Relaxed structures from a DFT study of CO adsorbed on bare TiN(111), ending in Ti

They can include metastable forms and reference structures, such as a clean host or a free molecule. Learned potentials proposed many of the starting structures, and made any amorphous part.

A slab (CN36O13Ti48, net moment 3.8 μB), relaxed in rev-vdW-DF2 with the first 48 atoms held:
98
Lattice="10.362 0 0 -5.181 8.9737 0 0 0 25.035" pbc="T T F"
O 1.727 0 5.007
O 6.908 0 5.007
O -0.863 1.496 5.007
O 4.317 1.496 5.007
O 1.727 2.991 5.007
O 6.908 2.991 5.007
O -0.863 4.487 5.007
O 4.317 4.487 5.007
O -3.454 5.982 5.007
O 1.727 5.982 5.007
O -0.863 7.479 5.007
O 4.317 7.479 5.007
Ti 3.454 0 5.958
Ti 8.635 0 5.958
Ti 0.863 1.496 5.958
Ti 6.045 1.496 5.958
Ti -1.727 2.991 5.958
Ti 3.454 2.991 5.958
Ti 0.863 4.487 5.958
Ti 6.045 4.487 5.958
Ti -1.727 5.982 5.958
Ti 3.454 5.982 5.958
Ti -4.317 7.479 5.958
Ti 0.863 7.479 5.958
N 0 0 7.18
N 5.181 0 7.18
N 2.591 1.496 7.18
N 7.772 1.496 7.18
N 0 2.991 7.18
N 5.181 2.991 7.18
N -2.591 4.487 7.18
N 2.591 4.487 7.18
N 0 5.982 7.18
N 5.181 5.982 7.18
N -2.591 7.479 7.18
N 2.591 7.479 7.18
Ti 1.727 0 8.401
Ti 6.908 0 8.401
Ti -0.863 1.496 8.401
Ti 4.317 1.496 8.401
Ti 1.727 2.991 8.401
Ti 6.908 2.991 8.401
Ti -0.863 4.487 8.401
Ti 4.317 4.487 8.401
Ti -3.454 5.982 8.401
Ti 1.727 5.982 8.401
Ti -0.863 7.479 8.401
Ti 4.317 7.479 8.401
N 3.459 0.008 9.64
N 0.865 1.503 9.639
N 6.046 1.492 9.639
N -1.721 2.988 9.64
N 3.457 3.004 9.64
N 0.857 4.494 9.646
N 6.052 4.484 9.636
N -1.73 5.985 9.643
N 3.448 5.986 9.639
N -4.311 7.485 9.637
N 0.858 7.477 9.645
N 3.457 8.966 9.64
Ti 5.171 5.982 10.834
Ti 0.011 0.007 10.873
Ti 2.595 1.511 10.872
Ti 7.775 1.482 10.87
Ti 0.003 2.994 10.887
Ti 5.191 2.986 10.873
Ti -2.578 4.473 10.872
Ti 2.575 4.502 10.887
Ti -0.027 5.983 10.895
Ti -2.58 7.495 10.873
Ti 2.573 7.465 10.887
Ti 0.004 8.972 10.887
N 1.735 0.019 12.097
N -0.859 1.495 12.109
N 4.322 1.503 12.109
N 1.732 3.005 12.122
N 6.917 2.977 12.095
N -0.874 4.5 12.136
N 4.326 4.494 12.091
N 1.727 5.986 12.14
N 6.897 5.987 12.053
N -0.876 7.472 12.136
N 4.324 7.478 12.09
N 1.732 8.966 12.121
Ti 3.452 0.017 13.201
Ti 8.644 0.004 13.213
Ti 0.874 1.49 13.205
Ti 6.058 1.515 13.204
Ti 3.466 3.001 13.213
Ti 8.634 2.99 13.201
Ti 0.863 4.505 13.216
Ti 6.047 4.512 13.245
Ti 0.862 7.474 13.217
Ti 6.042 7.466 13.248
Ti -1.822 5.99 13.277
Ti 3.602 5.989 13.311
C 5.197 5.986 14.507
O 6.533 5.99 14.734

A slab (CN36O13Ti48, net moment 3.5 μB), relaxed in vdW-DF2 with the first 48 atoms held:
98
Lattice="10.6041 0 0 -5.3021 9.1834 0 0 0 25.62" pbc="T T F"
O 1.768 0 5.124
O 7.069 0 5.124
O -0.883 1.531 5.124
O 4.418 1.531 5.124
O 1.768 3.061 5.124
O 7.069 3.061 5.124
O -0.883 4.592 5.124
O 4.418 4.592 5.124
O -3.535 6.122 5.124
O 1.768 6.122 5.124
O -0.883 7.653 5.124
O 4.418 7.653 5.124
Ti 3.534 0 6.098
Ti 8.837 0 6.098
Ti 0.883 1.531 6.098
Ti 6.186 1.531 6.098
Ti -1.768 3.061 6.098
Ti 3.534 3.061 6.098
Ti 0.883 4.592 6.098
Ti 6.186 4.592 6.098
Ti -1.768 6.122 6.098
Ti 3.534 6.122 6.098
Ti -4.418 7.653 6.098
Ti 0.883 7.653 6.098
N 0 0 7.348
N 5.302 0 7.348
N 2.651 1.531 7.348
N 7.953 1.531 7.348
N 0 3.061 7.348
N 5.302 3.061 7.348
N -2.651 4.592 7.348
N 2.651 4.592 7.348
N 0 6.122 7.348
N 5.302 6.122 7.348
N -2.651 7.653 7.348
N 2.651 7.653 7.348
Ti 1.768 0 8.597
Ti 7.069 0 8.597
Ti -0.883 1.531 8.597
Ti 4.418 1.531 8.597
Ti 1.768 3.061 8.597
Ti 7.069 3.061 8.597
Ti -0.883 4.592 8.597
Ti 4.418 4.592 8.597
Ti -3.535 6.122 8.597
Ti 1.768 6.122 8.597
Ti -0.883 7.653 8.597
Ti 4.418 7.653 8.597
N 3.538 0.006 9.862
N 0.884 1.536 9.861
N 6.187 1.528 9.861
N -1.764 3.059 9.862
N 3.538 3.074 9.862
N 0.878 4.598 9.867
N 6.191 4.59 9.859
N -1.773 6.125 9.865
N 3.531 6.125 9.864
N -4.413 7.658 9.86
N 0.879 7.652 9.867
N 3.537 9.175 9.862
Ti 0.011 0.005 11.127
Ti 5.307 0.001 11.137
Ti 2.655 1.548 11.119
Ti 7.957 1.514 11.117
Ti 0.004 3.061 11.136
Ti 5.312 3.058 11.126
Ti -2.641 4.578 11.128
Ti 2.634 4.609 11.139
Ti -0.035 6.122 11.14
Ti 5.294 6.122 11.09
Ti 2.631 7.637 11.139
Ti -2.643 7.668 11.129
N 7.06 6.125 12.341
N 1.773 0.016 12.377
N -0.88 1.531 12.39
N 4.422 1.535 12.391
N 7.076 3.048 12.376
N 1.771 3.073 12.404
N -0.891 4.602 12.413
N 4.424 4.596 12.374
N 1.762 6.125 12.417
N -0.893 7.648 12.413
N 4.423 7.653 12.373
N 1.771 9.175 12.404
Ti 3.529 0.012 13.507
Ti 8.845 0.01 13.517
Ti 0.894 1.516 13.512
Ti 6.199 1.557 13.512
Ti 3.544 3.064 13.517
Ti 8.832 3.063 13.506
Ti 0.885 4.613 13.518
Ti 0.884 7.645 13.52
Ti 6.184 4.614 13.578
Ti -1.853 6.129 13.584
Ti 3.691 6.127 13.636
Ti 6.179 7.643 13.58
C 5.291 6.125 14.842
O 6.623 6.128 15.11

A slab (CN36O13Ti48, net moment 5 μB), relaxed in RPBE with the first 48 atoms held:
98
Lattice="10.4686 0 0 -5.2343 9.066 0 0 0 25.2925" pbc="T T F"
O 1.745 0 5.059
O 6.979 0 5.059
O -0.872 1.512 5.059
O 4.361 1.512 5.059
O 1.745 3.022 5.059
O 6.979 3.022 5.059
O -0.872 4.533 5.059
O 4.361 4.533 5.059
O -3.489 6.044 5.059
O 1.745 6.044 5.059
O -0.872 7.555 5.059
O 4.361 7.555 5.059
Ti 3.489 0 6.02
Ti 8.724 0 6.02
Ti 0.872 1.512 6.02
Ti 6.107 1.512 6.02
Ti -1.745 3.022 6.02
Ti 3.489 3.022 6.02
Ti 0.872 4.533 6.02
Ti 6.107 4.533 6.02
Ti -1.745 6.044 6.02
Ti 3.489 6.044 6.02
Ti -4.361 7.555 6.02
Ti 0.872 7.555 6.02
N 0 0 7.254
N 5.234 0 7.254
N 2.617 1.512 7.254
N 7.852 1.512 7.254
N 0 3.022 7.254
N 5.234 3.022 7.254
N -2.617 4.533 7.254
N 2.617 4.533 7.254
N 0 6.044 7.254
N 5.234 6.044 7.254
N -2.617 7.555 7.254
N 2.617 7.555 7.254
Ti 1.745 0 8.487
Ti 6.979 0 8.487
Ti -0.872 1.512 8.487
Ti 4.361 1.512 8.487
Ti 1.745 3.022 8.487
Ti 6.979 3.022 8.487
Ti -0.872 4.533 8.487
Ti 4.361 4.533 8.487
Ti -3.489 6.044 8.487
Ti 1.745 6.044 8.487
Ti -0.872 7.555 8.487
Ti 4.361 7.555 8.487
N 3.494 0.006 9.741
N 0.874 1.517 9.739
N 6.108 1.509 9.739
N -1.74 3.021 9.741
N 3.493 3.034 9.74
N 0.867 4.539 9.743
N 6.114 4.532 9.737
N -1.75 6.047 9.742
N 3.485 6.047 9.739
N -4.356 7.561 9.738
N 0.868 7.556 9.743
N 3.493 9.059 9.74
Ti 5.227 6.044 10.946
Ti 0.013 0.006 10.989
Ti 2.621 1.525 10.984
Ti 7.855 1.499 10.982
Ti 0.003 3.025 11
Ti 5.245 3.018 10.988
Ti -2.61 4.52 10.989
Ti 2.602 4.547 10.997
Ti -0.025 6.045 10.998
Ti 2.599 7.544 10.997
Ti -2.612 7.57 10.991
Ti 0.004 9.065 11.001
N 1.751 0.014 12.226
N -0.868 1.512 12.233
N 4.367 1.517 12.234
N 1.749 3.033 12.244
N 6.987 3.014 12.225
N 4.37 4.539 12.216
N 6.974 6.049 12.203
N 4.369 7.556 12.215
N 1.75 9.061 12.243
N -0.878 4.543 12.25
N 1.74 6.048 12.254
N -0.88 7.554 12.25
Ti 3.488 0.015 13.338
Ti 8.73 0.009 13.343
Ti 0.884 1.501 13.339
Ti 6.122 1.536 13.339
Ti -1.745 3.024 13.338
Ti 3.498 3.028 13.345
Ti 0.876 4.554 13.347
Ti 0.875 7.552 13.348
Ti 6.099 4.569 13.394
Ti -1.792 6.052 13.388
Ti 3.63 6.051 13.436
Ti 6.094 7.534 13.397
C 5.185 6.048 14.668
O 6.492 6.051 14.971

A slab (N36O12Ti48, net moment 8.1 μB), relaxed in RPBE with the first 48 atoms held:
96
Lattice="10.4686 0 0 -5.2343 9.066 0 0 0 25.2925" pbc="T T F"
O 1.745 0 5.059
O 6.979 0 5.059
O -0.872 1.512 5.059
O 4.361 1.512 5.059
O 1.745 3.022 5.059
O 6.979 3.022 5.059
O -0.872 4.533 5.059
O 4.361 4.533 5.059
O -3.489 6.044 5.059
O 1.745 6.044 5.059
O -0.872 7.555 5.059
O 4.361 7.555 5.059
Ti 3.489 0 6.02
Ti 8.724 0 6.02
Ti 0.872 1.512 6.02
Ti 6.107 1.512 6.02
Ti -1.745 3.022 6.02
Ti 3.489 3.022 6.02
Ti 0.872 4.533 6.02
Ti 6.107 4.533 6.02
Ti -1.745 6.044 6.02
Ti 3.489 6.044 6.02
Ti -4.361 7.555 6.02
Ti 0.872 7.555 6.02
N 0 0 7.254
N 5.234 0 7.254
N 2.617 1.512 7.254
N 7.852 1.512 7.254
N 0 3.022 7.254
N 5.234 3.022 7.254
N -2.617 4.533 7.254
N 2.617 4.533 7.254
N 0 6.044 7.254
N 5.234 6.044 7.254
N -2.617 7.555 7.254
N 2.617 7.555 7.254
Ti 1.745 0 8.487
Ti 6.979 0 8.487
Ti -0.872 1.512 8.487
Ti 4.361 1.512 8.487
Ti 1.745 3.022 8.487
Ti 6.979 3.022 8.487
Ti -0.872 4.533 8.487
Ti 4.361 4.533 8.487
Ti -3.489 6.044 8.487
Ti 1.745 6.044 8.487
Ti -0.872 7.555 8.487
Ti 4.361 7.555 8.487
N 3.491 0.003 9.741
N 8.726 0.003 9.741
N 0.874 1.514 9.741
N 6.108 1.514 9.741
N -1.743 3.025 9.741
N 3.491 3.025 9.741
N 0.874 4.536 9.741
N 6.108 4.536 9.741
N -1.743 6.047 9.741
N 3.491 6.047 9.741
N -4.36 7.558 9.741
N 0.874 7.558 9.741
Ti 0 0.001 10.995
Ti 5.235 0.001 10.995
Ti 2.618 1.512 10.995
Ti 7.852 1.512 10.995
Ti 0 3.023 10.995
Ti 5.235 3.023 10.995
Ti -2.617 4.534 10.995
Ti 2.617 4.534 10.995
Ti 0.001 6.045 10.995
Ti 5.235 6.045 10.995
Ti -2.617 7.556 10.995
Ti 2.618 7.556 10.995
N 1.747 0.005 12.237
N 6.981 0.005 12.237
N -0.87 1.516 12.237
N 4.364 1.516 12.237
N 1.747 3.027 12.237
N 6.982 3.027 12.236
N -0.87 4.538 12.237
N 4.364 4.538 12.237
N -3.487 6.049 12.237
N 1.747 6.049 12.237
N -0.87 7.56 12.237
N 4.364 7.56 12.237
Ti 3.495 0.009 13.353
Ti 8.729 0.009 13.353
Ti 0.878 1.521 13.353
Ti 6.112 1.521 13.353
Ti -1.74 3.031 13.353
Ti 3.495 3.031 13.353
Ti 0.878 4.542 13.353
Ti 6.112 4.543 13.353
Ti -1.74 6.053 13.353
Ti 3.495 6.053 13.353
Ti -4.357 7.564 13.353
Ti 0.878 7.565 13.353
